Relaxed structures from a DFT study of these cases:
- (1-ethyl-1,4-cyclohexadiene)(ethylbenzene)ruthenium adsorbed on a full inhibitor layer of trimethoxy(propyl)silane (bound by Si(nPr)(OMe)3 → SiC5H13O2* + CH3O*; 1.7 per nm²) on bare TiN(100)
- the reaction [CH3O]* + Ru(PhEt)(Et-chd) → [CH3O]Ru(PhEt)* + Et-chd (Ru(PhEt)(Et-chd) = (1-ethyl-1,4-cyclohexadiene)(ethylbenzene)ruthenium) at a full inhibitor layer of trimethoxy(propyl)silane (bound by Si(nPr)(OMe)3 → SiC5H13O2* + CH3O*; 1.7 per nm²) on bare TiN(100)
- the reaction Ru(PhEt)(Et-chd) → Ru(PhEt)* + Et-chd* (Ru(PhEt)(Et-chd) = (1-ethyl-1,4-cyclohexadiene)(ethylbenzene)ruthenium) at a full inhibitor layer of trimethoxy(propyl)silane (bound by Si(nPr)(OMe)3 → SiC5H13O2* + CH3O*; 1.7 per nm²) on bare TiN(100)
- (1-ethyl-1,4-cyclohexadiene)(ethylbenzene)ruthenium adsorbed on a full inhibitor layer of trimethoxy(propyl)silane (bound by Si(nPr)(OMe)3 → SiC5H13O2* + CH3O*; 1.7 per nm²), less one molecule per cell, on bare TiN(100)
- the reaction Ru(PhEt)(Et-chd) → Ru(PhEt)* + Et-chd* (Ru(PhEt)(Et-chd) = (1-ethyl-1,4-cyclohexadiene)(ethylbenzene)ruthenium) at a full inhibitor layer of trimethoxy(propyl)silane (bound by Si(nPr)(OMe)3 → SiC5H13O2* + CH3O*; 1.7 per nm²), less one molecule per cell, on bare TiN(100)
- the reaction [CH3O]* + Ru(PhEt)(Et-chd) → [CH3O]Ru(PhEt)* + Et-chd (Ru(PhEt)(Et-chd) = (1-ethyl-1,4-cyclohexadiene)(ethylbenzene)ruthenium) at a full inhibitor layer of trimethoxy(propyl)silane (bound by Si(nPr)(OMe)3 → SiC5H13O2* + CH3O*; 1.7 per nm²), less one molecule per cell, on bare TiN(100)

They can include metastable forms and reference structures, such as a clean host or a free molecule. Learned potentials proposed many of the starting structures, and made any amorphous part.

A slab (C28H54N80O6RuSi2Ti80), relaxed in r2SCAN+rVV10 with the first 80 atoms held:
251
Lattice="13.3585 0 0 0 13.3585 0 0 0 30" pbc="T T F"
N 0 0 6
N 6.679 0 6
Ti 4.676 0.668 6
Ti 11.355 0.668 6
N 2.672 1.336 6
N 9.351 1.336 6
Ti 0.668 2.004 6
Ti 7.347 2.004 6
N 5.343 2.672 6
N 12.023 2.672 6
Ti 3.34 3.34 6
Ti 10.019 3.34 6
N 1.336 4.008 6
N 8.015 4.008 6
Ti 6.011 4.676 6
Ti 12.691 4.676 6
N 4.008 5.343 6
N 10.687 5.343 6
Ti 2.004 6.011 6
Ti 8.683 6.011 6
N 0 6.679 6
N 6.679 6.679 6
Ti 4.676 7.347 6
Ti 11.355 7.347 6
N 2.672 8.015 6
N 9.351 8.015 6
Ti 0.668 8.683 6
Ti 7.347 8.683 6
N 5.343 9.351 6
N 12.023 9.351 6
Ti 3.34 10.019 6
Ti 10.019 10.019 6
N 1.336 10.687 6
N 8.015 10.687 6
Ti 6.011 11.355 6
Ti 12.691 11.355 6
N 4.008 12.023 6
N 10.687 12.023 6
Ti 2.004 12.691 6
Ti 8.683 12.691 6
Ti 0 0 8.112
Ti 6.679 0 8.112
N 4.676 0.668 8.112
N 11.355 0.668 8.112
Ti 2.672 1.336 8.112
Ti 9.351 1.336 8.112
N 0.668 2.004 8.112
N 7.347 2.004 8.112
Ti 5.343 2.672 8.112
Ti 12.023 2.672 8.112
N 3.34 3.34 8.112
N 10.019 3.34 8.112
Ti 1.336 4.008 8.112
Ti 8.015 4.008 8.112
N 6.011 4.676 8.112
N 12.691 4.676 8.112
Ti 4.008 5.343 8.112
Ti 10.687 5.343 8.112
N 2.004 6.011 8.112
N 8.683 6.011 8.112
Ti 0 6.679 8.112
Ti 6.679 6.679 8.112
N 4.676 7.347 8.112
N 11.355 7.347 8.112
Ti 2.672 8.015 8.112
Ti 9.351 8.015 8.112
N 0.668 8.683 8.112
N 7.347 8.683 8.112
Ti 5.343 9.351 8.112
Ti 12.023 9.351 8.112
N 3.34 10.019 8.112
N 10.019 10.019 8.112
Ti 1.336 10.687 8.112
Ti 8.015 10.687 8.112
N 6.011 11.355 8.112
N 12.691 11.355 8.112
Ti 4.008 12.023 8.112
Ti 10.687 12.023 8.112
N 2.004 12.691 8.112
N 8.683 12.691 8.112
N 6.682 0.001 10.241
Ti 11.349 0.635 10.204
Ti 4.684 0.676 10.241
N 2.67 1.34 10.238
N 9.349 1.335 10.229
Ti 0.667 2.002 10.203
Ti 7.335 1.997 10.216
N 5.342 2.671 10.24
N 12.03 2.668 10.234
Ti 10.025 3.337 10.22
Ti 3.358 3.359 10.222
N 1.339 4.007 10.234
N 8.006 4.002 10.23
Ti 5.979 4.671 10.214
Ti 12.697 4.703 10.221
N 10.692 5.352 10.234
Ti 2.016 6.014 10.223
Ti 8.686 6.01 10.224
N 0.006 6.681 10.243
N 6.675 6.679 10.229
Ti 4.664 7.32 10.207
Ti 11.362 7.356 10.19
N 2.67 8.017 10.237
N 9.358 8.022 10.238
Ti 0.647 8.675 10.25
Ti 7.348 8.684 10.212
N 5.343 9.345 10.236
Ti 3.341 10.012 10.208
Ti 10.047 10.036 10.221
N 1.331 10.683 10.238
N 8.016 10.685 10.234
Ti 12.672 11.345 10.235
Ti 6.006 11.376 10.231
N 4.003 12.023 10.236
Ti 2.004 12.684 10.214
Ti 8.687 12.69 10.219
N 0.002 13.354 10.232
N 4.002 5.344 10.268
N 12.022 9.349 10.255
N 10.684 12.022 10.265
Ti 2.65 1.309 12.222
Ti 9.456 1.322 12.204
Ti 12.048 2.685 12.216
Ti 1.351 3.982 12.22
Ti 8.048 4.097 12.203
Ti 10.663 5.252 12.216
Ti 6.656 6.673 12.214
Ti 2.687 8.034 12.237
Ti 9.248 8.028 12.221
Ti 5.359 9.368 12.227
Ti 1.372 10.686 12.236
Ti 8.033 10.682 12.217
Ti 3.983 12.014 12.235
Ti 13.343 13.347 12.223
N 11.368 0.683 12.347
Ti 5.224 2.734 12.279
N 6.023 4.681 12.318
Ti 0.12 6.632 12.284
N 4.681 7.367 12.345
Ti 12.048 9.485 12.307
N 3.346 10.015 12.35
N 8.668 12.7 12.337
Ti 6.628 13.227 12.279
N 4.664 0.666 12.377
N 0.667 1.997 12.381
N 3.318 3.327 12.377
N 10.026 3.33 12.4
N 12.695 4.666 12.376
N 2.008 6.014 12.387
N 8.676 6.014 12.388
N 0.674 8.691 12.368
N 7.339 8.68 12.395
N 10.002 10.01 12.355
N 6.002 11.334 12.405
N 12.708 11.368 12.384
N 2.002 12.693 12.383
Ti 3.989 5.379 12.522
Ti 10.648 12.025 12.496
N 7.39 2.025 12.61
N 11.297 7.309 12.701
Si 7.126 1.854 14.274
O 4.151 5.394 14.419
Si 11.641 7.419 14.354
O 10.673 12.117 14.41
O 5.676 2.645 14.491
O 13.157 6.723 14.546
O 11.882 9.05 14.544
O 6.792 0.242 14.566
H 6.201 5.567 14.657
H 8.584 6.836 14.714
H 2.926 8.573 14.709
H 1.384 11.074 14.708
H 11.329 0.626 15.023
H 8.804 3.449 15.013
H 12.562 12.713 14.996
H 8.66 12.752 15.029
H 12.936 4.735 15.127
C 5.244 5.836 15.145
H 9.299 9.246 15.074
H 5.022 9.829 15.086
H 7.247 11.694 15.143
H 3.555 12.328 15.071
H 1.692 0.538 15.165
H 4.191 1.39 15.18
H 1.229 5.408 15.163
C 2.213 10.602 15.243
C 11.487 12.903 15.193
H 1.685 2.299 15.338
H 5.229 6.932 15.285
C 7.613 12.704 15.334
H 9.283 1.832 15.438
C 8.419 2.512 15.442
H 3.957 3.151 15.446
C 0.177 5.619 15.367
H 1.282 8.649 15.366
C 2.27 9.104 15.436
C 4.676 2.331 15.454
C 3.42 11.32 15.462
H 10.569 5.624 15.579
H 12.95 10.448 15.608
C 10.513 6.718 15.668
C 9.038 7.153 15.659
C 1.391 1.363 15.819
H 7.749 8.883 15.835
C 12.149 9.729 15.766
H 0.3 1.361 15.867
C 8.817 8.65 15.857
C 4.618 10.495 15.879
H 5.267 5.377 16.146
H 11.25 10.257 16.086
H 5.431 11.145 16.202
H 11.311 12.705 16.264
H 5.123 2.233 16.448
H 0.059 5.876 16.423
H 2.868 6.381 16.405
H 8.501 6.605 16.442
H 7.502 12.927 16.399
H 12.471 9.02 16.537
H 10.965 6.949 16.645
H 9.217 8.985 16.818
C 7.955 2.767 16.881
H 7.132 3.489 16.868
C 2.801 9.067 16.857
H 13.246 12.895 17.035
H 3.107 1.408 17.127
C 4.013 9.776 17.065
C 2.032 1.238 17.196
H 7.552 1.847 17.317
Ru 2.363 11.129 17.329
H 9.474 4.233 17.362
C 2.971 6.633 17.462
H 4.04 6.661 17.682
H 1.242 7.91 17.732
C 0.633 12.544 17.733
H 1.647 2.033 17.848
H 9.908 2.581 17.803
C 9.082 3.294 17.762
C 2.335 7.984 17.79
H 4.619 9.572 17.945
C 1.821 13.283 17.898
H 2.524 5.829 18.053
H 12.851 10.775 18.285
C 0.419 11.32 18.416
H 8.743 3.48 18.783
H 2.578 8.257 18.822
C 2.83 12.776 18.77
H 3.75 13.331 18.907
C 1.393 10.873 19.343
C 2.588 11.599 19.517
H 1.248 9.943 19.877
H 3.352 11.217 20.184

A slab (C12H32N80O6Si2Ti80), relaxed in r2SCAN+rVV10 with the first 80 atoms held:
212
Lattice="13.3585 0 0 0 13.3585 0 0 0 25" pbc="T T F"
N 0 0 6
N 6.679 0 6
Ti 4.676 0.668 6
Ti 11.355 0.668 6
N 2.672 1.336 6
N 9.351 1.336 6
Ti 0.668 2.004 6
Ti 7.347 2.004 6
N 5.343 2.672 6
N 12.023 2.672 6
Ti 3.34 3.34 6
Ti 10.019 3.34 6
N 1.336 4.008 6
N 8.015 4.008 6
Ti 6.011 4.676 6
Ti 12.691 4.676 6
N 4.008 5.343 6
N 10.687 5.343 6
Ti 2.004 6.011 6
Ti 8.683 6.011 6
N 0 6.679 6
N 6.679 6.679 6
Ti 4.676 7.347 6
Ti 11.355 7.347 6
N 2.672 8.015 6
N 9.351 8.015 6
Ti 0.668 8.683 6
Ti 7.347 8.683 6
N 5.343 9.351 6
N 12.023 9.351 6
Ti 3.34 10.019 6
Ti 10.019 10.019 6
N 1.336 10.687 6
N 8.015 10.687 6
Ti 6.011 11.355 6
Ti 12.691 11.355 6
N 4.008 12.023 6
N 10.687 12.023 6
Ti 2.004 12.691 6
Ti 8.683 12.691 6
Ti 0 0 8.112
Ti 6.679 0 8.112
N 4.676 0.668 8.112
N 11.355 0.668 8.112
Ti 2.672 1.336 8.112
Ti 9.351 1.336 8.112
N 0.668 2.004 8.112
N 7.347 2.004 8.112
Ti 5.343 2.672 8.112
Ti 12.023 2.672 8.112
N 3.34 3.34 8.112
N 10.019 3.34 8.112
Ti 1.336 4.008 8.112
Ti 8.015 4.008 8.112
N 6.011 4.676 8.112
N 12.691 4.676 8.112
Ti 4.008 5.343 8.112
Ti 10.687 5.343 8.112
N 2.004 6.011 8.112
N 8.683 6.011 8.112
Ti 0 6.679 8.112
Ti 6.679 6.679 8.112
N 4.676 7.347 8.112
N 11.355 7.347 8.112
Ti 2.672 8.015 8.112
Ti 9.351 8.015 8.112
N 0.668 8.683 8.112
N 7.347 8.683 8.112
Ti 5.343 9.351 8.112
Ti 12.023 9.351 8.112
N 3.34 10.019 8.112
N 10.019 10.019 8.112
Ti 1.336 10.687 8.112
Ti 8.015 10.687 8.112
N 6.011 11.355 8.112
N 12.691 11.355 8.112
Ti 4.008 12.023 8.112
Ti 10.687 12.023 8.112
N 2.004 12.691 8.112
N 8.683 12.691 8.112
N 6.685 0.002 10.243
Ti 11.347 0.635 10.207
Ti 4.686 0.677 10.236
N 2.669 1.34 10.237
N 9.348 1.336 10.236
Ti 0.664 2.003 10.203
Ti 7.335 1.997 10.207
N 5.343 2.671 10.241
N 12.028 2.669 10.237
Ti 10.023 3.339 10.225
Ti 3.358 3.358 10.221
N 1.337 4.006 10.234
N 8.005 4.001 10.238
Ti 5.979 4.669 10.22
Ti 12.695 4.704 10.224
N 10.691 5.352 10.24
Ti 2.016 6.01 10.216
Ti 8.686 6.009 10.229
N 0.005 6.681 10.24
N 6.676 6.677 10.232
Ti 4.668 7.317 10.201
Ti 11.36 7.355 10.177
N 2.671 8.017 10.236
N 9.359 8.022 10.242
Ti 0.644 8.672 10.238
Ti 7.35 8.684 10.213
N 5.344 9.345 10.236
N 12.021 9.349 10.246
Ti 3.345 10.012 10.207
Ti 10.047 10.037 10.224
N 1.332 10.683 10.238
N 8.018 10.685 10.236
Ti 12.667 11.349 10.227
Ti 6.01 11.376 10.229
N 4.003 12.022 10.234
Ti 2.002 12.687 10.208
Ti 8.691 12.69 10.222
N 0.001 13.356 10.232
N 4.003 5.343 10.265
N 10.683 12.022 10.269
Ti 2.648 1.306 12.219
Ti 9.45 1.323 12.215
Ti 12.047 2.688 12.219
Ti 1.351 3.981 12.22
Ti 8.045 4.095 12.215
Ti 10.663 5.258 12.227
Ti 6.657 6.672 12.217
Ti 2.689 8.033 12.221
Ti 9.251 8.024 12.23
Ti 5.358 9.367 12.224
Ti 1.369 10.685 12.218
Ti 8.037 10.681 12.22
Ti 3.983 12.015 12.223
Ti 13.345 13.348 12.224
N 11.365 0.683 12.35
Ti 5.219 2.733 12.282
N 6.019 4.682 12.338
Ti 0.121 6.63 12.278
N 4.679 7.365 12.341
Ti 12.05 9.483 12.293
N 8.672 12.698 12.346
Ti 6.63 13.224 12.282
N 4.662 0.661 12.364
N 0.667 1.997 12.383
N 3.316 3.326 12.371
N 10.025 3.333 12.405
N 12.696 4.668 12.381
N 2.007 6.015 12.373
N 8.675 6.014 12.396
N 0.68 8.692 12.356
N 7.34 8.68 12.396
N 3.34 10.015 12.387
N 10.007 10.011 12.359
N 6.001 11.333 12.404
N 12.711 11.365 12.372
N 2.003 12.688 12.388
Ti 3.987 5.38 12.53
Ti 10.655 12.026 12.528
N 7.383 2.028 12.648
N 11.296 7.315 12.734
Si 7.067 1.841 14.303
O 4.077 5.415 14.42
Si 11.708 7.476 14.368
O 10.732 12.114 14.426
O 5.589 2.593 14.492
O 13.22 6.777 14.529
O 11.988 9.114 14.499
O 6.759 0.219 14.555
H 8.675 7.138 14.729
H 5.436 6.875 14.965
H 8.522 12.545 15.016
H 12.568 12.917 14.963
H 11.186 0.644 15.142
H 4.092 1.306 15.115
H 8.722 3.438 15.071
H 13.158 4.793 15.145
H 6.027 5.196 15.065
H 13.132 10.694 15.091
C 5.139 5.836 15.205
H 9.561 9.488 15.165
C 11.491 12.946 15.227
H 1.378 5.621 15.254
C 4.546 2.257 15.409
H 3.816 3.064 15.364
C 0.302 5.732 15.398
H 6.98 11.712 15.35
C 7.5 12.67 15.385
C 8.307 2.52 15.513
C 12.763 9.757 15.505
H 9.162 1.831 15.572
H 10.565 5.763 15.65
C 10.579 6.86 15.714
C 9.14 7.401 15.689
H 0.248 9.126 15.799
C 9.031 8.905 15.924
H 7.983 9.213 15.912
H 4.874 5.814 16.272
H 11.413 12.653 16.285
H 4.945 2.168 16.422
H 0.093 5.993 16.438
H 8.547 6.874 16.445
H 12.133 9.976 16.371
H 7.51 13.033 16.416
H 11.044 7.091 16.684
H 6.939 3.53 16.839
C 7.78 2.833 16.919
H 9.448 9.179 16.898
H 7.381 1.924 17.384
H 9.24 4.359 17.382
C 8.855 3.432 17.815
H 9.698 2.745 17.926
H 8.471 3.661 18.811

A slab (C28H54N80O6RuSi2Ti80), relaxed in r2SCAN+rVV10 with the first 80 atoms held:
251
Lattice="13.3585 0 0 0 13.3585 0 0 0 30" pbc="T T F"
N 0 0 6
N 6.679 0 6
Ti 4.676 0.668 6
Ti 11.355 0.668 6
N 2.672 1.336 6
N 9.351 1.336 6
Ti 0.668 2.004 6
Ti 7.347 2.004 6
N 5.343 2.672 6
N 12.023 2.672 6
Ti 3.34 3.34 6
Ti 10.019 3.34 6
N 1.336 4.008 6
N 8.015 4.008 6
Ti 6.011 4.676 6
Ti 12.691 4.676 6
N 4.008 5.343 6
N 10.687 5.343 6
Ti 2.004 6.011 6
Ti 8.683 6.011 6
N 0 6.679 6
N 6.679 6.679 6
Ti 4.676 7.347 6
Ti 11.355 7.347 6
N 2.672 8.015 6
N 9.351 8.015 6
Ti 0.668 8.683 6
Ti 7.347 8.683 6
N 5.343 9.351 6
N 12.023 9.351 6
Ti 3.34 10.019 6
Ti 10.019 10.019 6
N 1.336 10.687 6
N 8.015 10.687 6
Ti 6.011 11.355 6
Ti 12.691 11.355 6
N 4.008 12.023 6
N 10.687 12.023 6
Ti 2.004 12.691 6
Ti 8.683 12.691 6
Ti 0 0 8.112
Ti 6.679 0 8.112
N 4.676 0.668 8.112
N 11.355 0.668 8.112
Ti 2.672 1.336 8.112
Ti 9.351 1.336 8.112
N 0.668 2.004 8.112
N 7.347 2.004 8.112
Ti 5.343 2.672 8.112
Ti 12.023 2.672 8.112
N 3.34 3.34 8.112
N 10.019 3.34 8.112
Ti 1.336 4.008 8.112
Ti 8.015 4.008 8.112
N 6.011 4.676 8.112
N 12.691 4.676 8.112
Ti 4.008 5.343 8.112
Ti 10.687 5.343 8.112
N 2.004 6.011 8.112
N 8.683 6.011 8.112
Ti 0 6.679 8.112
Ti 6.679 6.679 8.112
N 4.676 7.347 8.112
N 11.355 7.347 8.112
Ti 2.672 8.015 8.112
Ti 9.351 8.015 8.112
N 0.668 8.683 8.112
N 7.347 8.683 8.112
Ti 5.343 9.351 8.112
Ti 12.023 9.351 8.112
N 3.34 10.019 8.112
N 10.019 10.019 8.112
Ti 1.336 10.687 8.112
Ti 8.015 10.687 8.112
N 6.011 11.355 8.112
N 12.691 11.355 8.112
Ti 4.008 12.023 8.112
Ti 10.687 12.023 8.112
N 2.004 12.691 8.112
N 8.683 12.691 8.112
N 6.686 0.005 10.238
Ti 11.357 0.641 10.204
Ti 4.687 0.681 10.228
N 9.346 1.338 10.238
Ti 7.334 1.996 10.159
Ti 3.351 3.35 10.228
Ti 10.015 3.342 10.216
N 8.002 3.998 10.245
Ti 5.983 4.668 10.224
Ti 12.703 4.696 10.219
N 10.691 5.354 10.238
Ti 2.017 6.012 10.211
Ti 8.682 6.011 10.233
N 0.005 6.68 10.24
N 6.676 6.676 10.231
Ti 4.673 7.322 10.198
Ti 11.359 7.358 10.18
N 2.671 8.015 10.231
N 9.358 8.019 10.241
Ti 0.644 8.671 10.243
Ti 7.352 8.681 10.217
N 5.347 9.347 10.232
N 12.021 9.348 10.241
Ti 3.345 10.01 10.207
Ti 10.044 10.031 10.221
N 1.333 10.685 10.235
N 8.02 10.683 10.232
Ti 12.665 11.343 10.217
Ti 6.015 11.376 10.228
N 4.002 12.024 10.231
Ti 1.998 12.7 10.206
Ti 8.69 12.689 10.218
N 2.67 1.34 10.277
Ti 0.67 2.007 10.25
N 5.346 2.672 10.251
N 12.027 2.673 10.255
N 1.341 4.004 10.268
N 4.005 5.342 10.265
N 10.683 12.022 10.26
N 0.001 13.357 10.256
Ti 9.44 1.32 12.212
N 0.667 1.997 12.243
Ti 8.05 4.089 12.23
Ti 10.658 5.27 12.222
Ti 6.662 6.67 12.22
Ti 2.689 8.033 12.215
Ti 9.25 8.02 12.234
Ti 5.36 9.367 12.219
Ti 1.367 10.683 12.213
Ti 8.035 10.682 12.218
Ti 3.988 12.013 12.214
N 11.343 0.668 12.314
Ti 2.667 1.292 12.332
Ti 5.23 2.736 12.296
Ti 12.015 2.718 12.28
Ti 1.369 4.001 12.32
N 6.024 4.681 12.334
N 12.681 4.69 12.335
Ti 0.112 6.626 12.278
N 4.682 7.375 12.327
Ti 12.048 9.488 12.289
N 10.004 10.007 12.335
N 8.672 12.698 12.328
Ti 6.639 13.216 12.278
Ti 13.338 13.32 12.291
N 4.661 0.661 12.374
N 3.347 3.345 12.36
N 10.028 3.337 12.407
N 2.009 6.017 12.386
N 8.672 6.014 12.411
N 0.679 8.691 12.368
N 7.339 8.682 12.395
N 3.344 10.014 12.373
N 6.004 11.333 12.403
N 12.708 11.371 12.389
N 2.015 12.668 12.355
Ti 3.994 5.385 12.506
Ti 10.65 12.031 12.506
N 11.304 7.318 12.727
N 7.427 2.026 12.757
Ru 0.528 1.998 14.205
Si 7.032 1.782 14.379
O 4.126 5.496 14.411
Si 11.707 7.509 14.36
O 10.543 12.018 14.407
O 6.693 0.145 14.465
O 5.607 2.627 14.503
O 13.183 6.736 14.516
O 11.949 9.147 14.495
H 8.799 7.892 14.707
H 5.679 6.813 14.788
H 2.868 9.811 14.813
H 8.879 10.829 14.767
H 11.207 0.796 14.874
H 6.071 5.089 14.966
H 11.295 3.319 15.064
C 5.271 5.831 15.109
H 1.765 6.521 15.143
H 1.195 8.203 15.053
C 9.462 11.671 15.198
H 4.872 12.829 15.17
C 12.059 1.298 15.313
H 8.846 4.131 15.324
C 0.92 7.183 15.327
H 8.765 12.508 15.332
H 4.001 1.665 15.395
C 12.127 2.711 15.406
H 3.987 3.44 15.409
H 0.173 10.119 15.405
H 6.269 11.75 15.419
C 5.935 12.789 15.428
C 4.616 2.561 15.524
H 10.233 5.917 15.481
H 4.21 10.584 15.543
H 9.127 1.65 15.607
C 12.472 9.918 15.575
H 11.923 10.858 15.601
H 13.104 12.789 15.625
C 13.154 0.507 15.736
C 10.511 6.961 15.672
C 9.261 7.849 15.707
C 8.165 2.14 15.807
C 3.298 10.027 15.805
H 9.554 8.876 15.938
C 13.273 3.328 15.964
H 13.317 4.409 16.024
H 4.327 8.084 15.961
H 2.047 11.812 16.121
C 8.388 3.607 16.176
H 2.643 4.835 16.17
H 5.071 5.913 16.19
H 9.791 11.339 16.197
C 0.931 1.135 16.291
H 7.421 4.094 16.337
H 7.837 6.381 16.419
H 0.646 7.152 16.385
H 6.081 13.209 16.427
C 0.982 2.542 16.464
H 5.094 2.558 16.509
C 3.658 8.754 16.49
H 12.366 9.377 16.521
H 1.768 0.542 16.643
C 2.363 10.882 16.593
H 7.759 1.605 16.678
H 11.002 6.961 16.655
C 8.193 7.378 16.685
H 7.332 8.051 16.684
H 2.955 2.504 17.247
C 2.375 4.585 17.198
H 10.228 3.292 17.283
C 2.053 3.109 17.357
C 9.254 3.767 17.419
H 1.53 5.209 17.495
H 9.42 4.818 17.662
H 8.587 7.334 17.704
C 3.185 8.413 17.685
H 3.216 4.856 17.84
C 1.87 10.555 17.79
H 0.453 12.151 17.832
H 3.478 7.464 18.127
H 8.773 3.296 18.28
H 1.718 2.929 18.388
C 2.238 9.265 18.468
C 0.914 11.447 18.529
H 1.316 8.701 18.681
H 0.103 10.838 18.947
H 2.356 12.889 19.263
H 2.655 9.471 19.465
C 1.58 12.233 19.662
H 0.851 12.85 20.189
H 2.047 11.57 20.393
